Relaxed surfaces of Cu3Pt6H (Pmmn)

Miller indices refer to the conventional cell with roughly a = 8.2 Å, b = 8.2 Å, c = 3.8 Å. A slab's termination, or an adsorbate's site, needn't be the most stable one. Unless it was free, the lattice is the bulk crystal's, which may come from another functional.

A (301) slab (30 Cu, 10 H and 60 Pt atoms), relaxed in r2SCAN:
100
Lattice="8.1881 0 0 0 14.2719 0 0 0 24.3771" pbc="T T F"
H 2.047 0.516 6.9
H 6.141 5.842 6.882
Pt 2.047 2.013 7.615
Pt 6.141 4.377 7.642
Pt 2.047 11.462 7.57
Pt 4.798 2.024 7.733
Pt 7.484 2.024 7.733
Pt 0.704 4.348 7.736
Pt 3.39 4.348 7.736
Cu 2.047 6.783 7.735
Pt 0.672 9.123 7.693
Pt 3.422 9.123 7.693
Pt 4.776 11.492 7.731
Pt 7.506 11.492 7.731
Cu 4.792 6.809 7.757
Cu 7.49 6.809 7.757
Pt 6.141 9.18 7.751
Cu 0.669 13.882 7.777
Cu 3.425 13.882 7.777
Cu 6.141 13.9 7.759
H 2.047 11.557 9.232
Cu 4.687 3.618 9.945
Cu 7.595 3.618 9.945
Pt 0.679 5.934 9.859
Pt 3.415 5.934 9.859
Pt 6.141 5.877 9.925
Pt 2.047 8.371 9.912
Pt 4.775 13.035 9.891
Pt 7.508 13.035 9.891
Pt 6.141 1.13 9.969
Pt 0.697 1.257 9.968
Pt 3.397 1.257 9.968
Cu 2.047 3.579 9.954
Pt 4.79 8.332 9.992
Pt 7.493 8.332 9.992
Cu 0.597 10.67 9.984
Cu 3.497 10.67 9.984
Cu 6.141 10.692 9.976
Pt 2.047 13.125 9.969
H 6.141 2.773 10.536
H 2.047 8.347 11.652
Pt 2.047 5.198 12.106
Cu 2.047 0.453 12.194
Cu 4.683 0.475 12.155
Cu 7.599 0.475 12.155
Pt 0.687 2.788 12.189
Pt 3.407 2.788 12.189
Pt 4.781 5.2 12.188
Pt 7.501 5.2 12.188
Cu 0.589 7.514 12.222
Cu 3.505 7.514 12.222
Cu 6.141 7.536 12.183
Pt 4.774 9.9 12.18
Pt 7.508 9.9 12.18
Pt 2.047 10.005 12.204
Pt 6.141 12.255 12.173
Pt 0.68 12.36 12.197
Pt 3.414 12.36 12.197
Pt 6.141 2.79 12.271
H 6.141 13.913 12.725
H 2.047 5.216 13.841
Cu 0.593 4.37 14.432
Cu 3.501 4.37 14.432
Cu 6.141 4.409 14.423
Pt 4.791 6.731 14.409
Pt 7.491 6.731 14.409
Pt 2.047 6.859 14.408
Pt 6.141 9.135 14.408
Cu 2.047 11.568 14.401
Cu 4.691 11.59 14.393
Cu 7.591 11.59 14.393
Pt 0.695 13.928 14.385
Pt 3.399 13.928 14.385
Pt 2.047 2.111 14.452
Pt 4.773 2.054 14.518
Pt 7.509 2.054 14.518
Pt 0.681 9.225 14.486
Pt 3.413 9.225 14.486
Pt 6.141 13.889 14.465
H 6.141 10.703 15.145
Cu 0.698 1.179 16.62
Cu 3.396 1.179 16.62
Cu 6.141 1.205 16.642
Pt 4.798 3.64 16.641
Pt 7.484 3.64 16.641
Pt 0.704 5.964 16.644
Pt 3.39 5.964 16.644
Cu 2.047 8.36 16.619
Cu 4.763 8.378 16.6
Cu 7.519 8.378 16.6
Pt 0.682 10.768 16.646
Pt 3.412 10.768 16.646
Pt 2.047 13.08 16.626
Pt 2.047 3.611 16.735
Pt 4.766 13.137 16.684
Pt 7.516 13.137 16.684
Pt 6.141 5.976 16.762
Pt 6.141 10.798 16.807
H 2.047 2.147 17.495
H 6.141 7.473 17.478

A (031) slab (30 Cu, 10 H and 60 Pt atoms), relaxed in r2SCAN:
100
Lattice="8.3167 0 0 0 14.1973 0 0 0 24.2348" pbc="T T F"
H 2.079 0.23 6.631
H 6.238 7.327 6.625
Cu 2.079 2.753 7.564
Pt 0.68 0.394 7.668
Pt 3.478 0.394 7.668
Cu 6.238 0.353 7.713
Pt 4.897 2.753 7.692
Pt 7.579 2.753 7.692
Pt 0.722 5.086 7.691
Pt 3.437 5.086 7.691
Cu 6.238 5.066 7.74
Cu 2.079 7.435 7.697
Pt 4.848 7.488 7.672
Pt 7.627 7.488 7.672
Pt 0.741 9.839 7.673
Pt 3.418 9.839 7.673
Cu 6.238 9.835 7.729
Cu 2.079 12.157 7.714
Pt 4.89 12.187 7.704
Pt 7.585 12.187 7.704
H 2.079 2.741 9.359
Cu 2.079 5.877 9.815
Cu 2.079 1.049 9.915
Pt 4.892 1.156 9.896
Pt 7.583 1.156 9.896
Pt 0.657 3.548 9.942
Pt 3.501 3.548 9.942
Cu 6.238 3.535 9.912
Pt 4.907 5.897 9.912
Pt 7.568 5.897 9.912
Pt 0.739 8.22 9.881
Pt 3.419 8.22 9.881
Cu 6.238 8.25 9.899
Cu 2.079 10.605 9.892
Pt 4.809 10.57 9.892
Pt 7.666 10.57 9.892
Pt 0.747 12.962 9.888
Pt 3.411 12.962 9.888
Cu 6.238 13.069 9.87
H 6.238 11.358 10.457
H 2.079 5.912 11.585
Cu 2.079 9.077 12.013
Pt 0.741 1.949 12.1
Pt 3.417 1.949 12.1
Cu 6.238 2.078 12.083
Pt 4.9 4.368 12.134
Pt 7.575 4.368 12.134
Cu 6.238 6.735 12.118
Pt 4.901 9.081 12.118
Pt 7.574 9.081 12.118
Pt 0.743 11.433 12.117
Pt 3.416 11.433 12.117
Cu 2.079 13.779 12.117
Pt 4.823 13.763 12.083
Pt 7.652 13.763 12.083
Cu 2.079 4.238 12.152
Pt 0.665 6.751 12.151
Pt 3.493 6.751 12.151
Cu 6.238 11.437 12.222
H 6.238 0.405 12.649
H 2.079 9.156 13.778
Pt 0.749 0.419 14.323
Pt 3.409 0.419 14.323
Cu 2.079 2.781 14.323
Pt 4.816 2.769 14.292
Pt 7.659 2.769 14.292
Pt 0.733 5.16 14.339
Pt 3.425 5.16 14.339
Cu 6.238 5.267 14.32
Pt 4.905 7.552 14.347
Pt 7.57 7.552 14.347
Pt 0.651 9.944 14.343
Pt 3.507 9.944 14.343
Cu 6.238 9.909 14.342
Cu 2.079 12.264 14.336
Cu 6.238 0.44 14.42
Cu 2.079 7.445 14.365
Pt 4.898 12.294 14.354
Pt 7.578 12.294 14.354
H 6.238 3.576 14.876
Pt 4.88 1.23 16.544
Pt 7.595 1.23 16.544
Cu 2.079 1.251 16.495
Pt 0.738 3.563 16.542
Pt 3.42 3.563 16.542
Cu 2.079 5.963 16.521
Pt 0.732 8.326 16.531
Pt 3.427 8.326 16.531
Cu 6.238 8.357 16.521
Cu 2.079 10.678 16.506
Cu 6.238 13.079 16.538
Pt 4.838 5.922 16.566
Pt 7.637 5.922 16.566
Pt 4.899 10.675 16.561
Pt 7.576 10.675 16.561
Pt 0.689 13.026 16.563
Pt 3.469 13.026 16.563
Cu 6.238 3.564 16.671
H 6.238 6.087 17.604
H 2.079 13.187 17.61

A (201) slab (24 Cu, 8 H and 48 Pt atoms), relaxed in r2SCAN with the first 32 atoms held:
80
Lattice="8.1881 0 0 0 11.3558 0 0 0 25.0433" pbc="T T F"
Pt 4.779 1.418 10.39
Pt 7.503 1.418 10.39
Pt 2.047 1.527 10.385
Cu 0.598 10.451 10.917
Cu 3.496 10.451 10.917
Cu 6.141 10.474 10.892
Pt 2.047 8.172 11.284
Pt 4.779 8.175 11.393
Pt 7.503 8.175 11.393
Pt 0.685 5.813 11.769
Pt 3.409 5.813 11.769
Pt 6.141 5.816 11.879
Cu 4.692 3.538 12.246
Cu 7.59 3.538 12.246
Cu 2.047 3.514 12.27
Pt 6.141 1.105 12.778
Pt 0.685 1.215 12.773
Pt 3.409 1.215 12.773
H 6.141 2.828 13.009
H 2.047 8.528 12.985
Pt 4.779 10.141 13.221
Pt 7.503 10.141 13.221
Pt 2.047 10.251 13.216
Cu 0.598 7.818 13.748
Cu 3.496 7.818 13.748
Cu 6.141 7.841 13.723
Pt 2.047 5.54 14.115
Pt 4.779 5.543 14.225
Pt 7.503 5.543 14.225
Pt 0.685 3.181 14.6
Pt 3.409 3.181 14.6
Pt 6.141 3.184 14.71
H 2.047 2.302 6.958
H 6.141 7.858 7.194
Pt 0.689 6.14 7.387
Pt 3.405 6.14 7.387
Pt 6.141 6.131 7.406
Pt 2.047 3.857 7.474
Pt 4.79 3.85 7.578
Pt 7.493 3.85 7.578
Cu 0.664 1.652 8.1
Cu 3.43 1.652 8.1
Cu 6.141 1.657 8.101
Pt 2.047 10.715 8.467
Pt 4.772 10.767 8.611
Pt 7.511 10.767 8.611
Pt 0.691 8.438 8.751
Pt 3.403 8.438 8.751
Pt 6.141 8.472 8.806
Cu 2.047 6.17 9.561
Cu 4.702 6.26 9.568
Cu 7.58 6.26 9.568
Pt 0.688 3.86 9.938
Pt 3.407 3.86 9.938
Pt 6.141 3.726 9.967
H 2.047 11.192 10.088
H 6.141 5.421 10.174
Cu 2.047 0.839 15.064
Cu 4.708 0.861 15.055
Cu 7.574 0.861 15.055
Pt 6.141 9.743 15.54
Pt 0.69 9.8 15.561
Pt 3.404 9.8 15.561
H 6.141 0.092 15.988
Pt 4.791 7.461 16.131
Pt 7.491 7.461 16.131
Pt 2.047 7.503 16.241
Cu 0.699 5.186 16.476
Cu 3.395 5.186 16.476
Cu 6.141 5.208 16.525
Pt 2.047 2.914 16.948
Pt 4.762 2.98 17.017
Pt 7.521 2.98 17.017
H 2.047 6.242 17.283
Pt 0.682 0.666 17.354
Pt 3.412 0.666 17.354
Pt 6.141 0.737 17.533
Cu 2.047 9.843 17.703
Cu 4.784 9.854 17.694
Cu 7.498 9.854 17.694

A (021) slab (24 Cu, 8 H and 48 Pt atoms), relaxed in r2SCAN:
80
Lattice="8.3167 0 0 0 11.2619 0 0 0 25.0343" pbc="T T F"
H 6.238 5.66 6.604
Cu 6.238 3.124 7.338
Pt 0.77 3.122 7.371
Pt 3.388 3.122 7.371
Pt 4.868 5.328 7.64
Pt 7.607 5.328 7.64
Cu 2.079 5.35 7.655
H 2.079 0.392 7.91
Cu 6.238 7.53 8.134
Pt 0.746 7.556 8.099
Pt 3.413 7.556 8.099
Cu 2.079 9.772 8.506
Pt 4.914 9.766 8.555
Pt 7.561 9.766 8.555
Pt 0.663 0.812 8.865
Pt 3.496 0.812 8.865
Cu 6.238 0.785 8.988
Pt 4.911 3.098 9.523
Pt 7.564 3.098 9.523
Cu 2.079 3.083 9.567
Pt 0.736 5.425 9.955
Pt 3.423 5.425 9.955
Cu 6.238 5.438 9.981
Pt 4.807 7.731 10.417
Pt 7.668 7.731 10.417
Cu 2.079 7.765 10.416
Pt 0.746 10.089 10.814
Pt 3.413 10.089 10.814
Cu 6.238 10.179 10.861
H 6.238 8.4 11.106
Cu 2.079 1.021 11.326
Pt 4.88 1.131 11.331
Pt 7.595 1.131 11.331
H 2.079 2.757 11.255
Pt 0.634 3.495 11.879
Pt 3.525 3.495 11.879
Cu 6.238 3.463 11.859
Cu 2.079 5.817 12.193
Pt 4.907 5.788 12.292
Pt 7.568 5.788 12.292
Pt 0.749 8.128 12.742
Pt 3.409 8.128 12.742
Cu 6.238 8.099 12.842
Pt 4.792 10.421 13.155
Pt 7.683 10.421 13.155
Cu 2.079 10.453 13.175
Pt 0.721 1.523 13.703
Pt 3.437 1.523 13.703
Cu 6.238 1.633 13.708
H 6.238 11.16 13.779
H 2.079 5.517 13.928
Cu 2.079 3.737 14.174
Pt 4.904 3.827 14.22
Pt 7.571 3.827 14.22
Pt 0.648 6.185 14.618
Pt 3.51 6.185 14.618
Cu 6.238 6.151 14.618
Cu 2.079 8.479 15.053
Pt 4.894 8.492 15.079
Pt 7.581 8.492 15.079
Pt 0.752 10.819 15.512
Pt 3.406 10.819 15.512
Cu 6.238 10.833 15.468
Cu 2.079 1.869 16.046
Pt 4.821 1.842 16.169
Pt 7.654 1.842 16.169
Pt 0.756 4.15 16.48
Pt 3.402 4.15 16.48
Cu 6.238 4.145 16.528
Cu 2.079 6.386 16.9
Pt 4.904 6.36 16.935
Pt 7.571 6.36 16.935
H 6.238 2.263 17.124
Pt 0.71 8.589 17.394
Pt 3.448 8.589 17.394
Cu 6.238 8.566 17.38
Cu 2.079 10.792 17.696
Pt 4.929 10.795 17.664
Pt 7.546 10.795 17.664
H 2.079 8.257 18.43
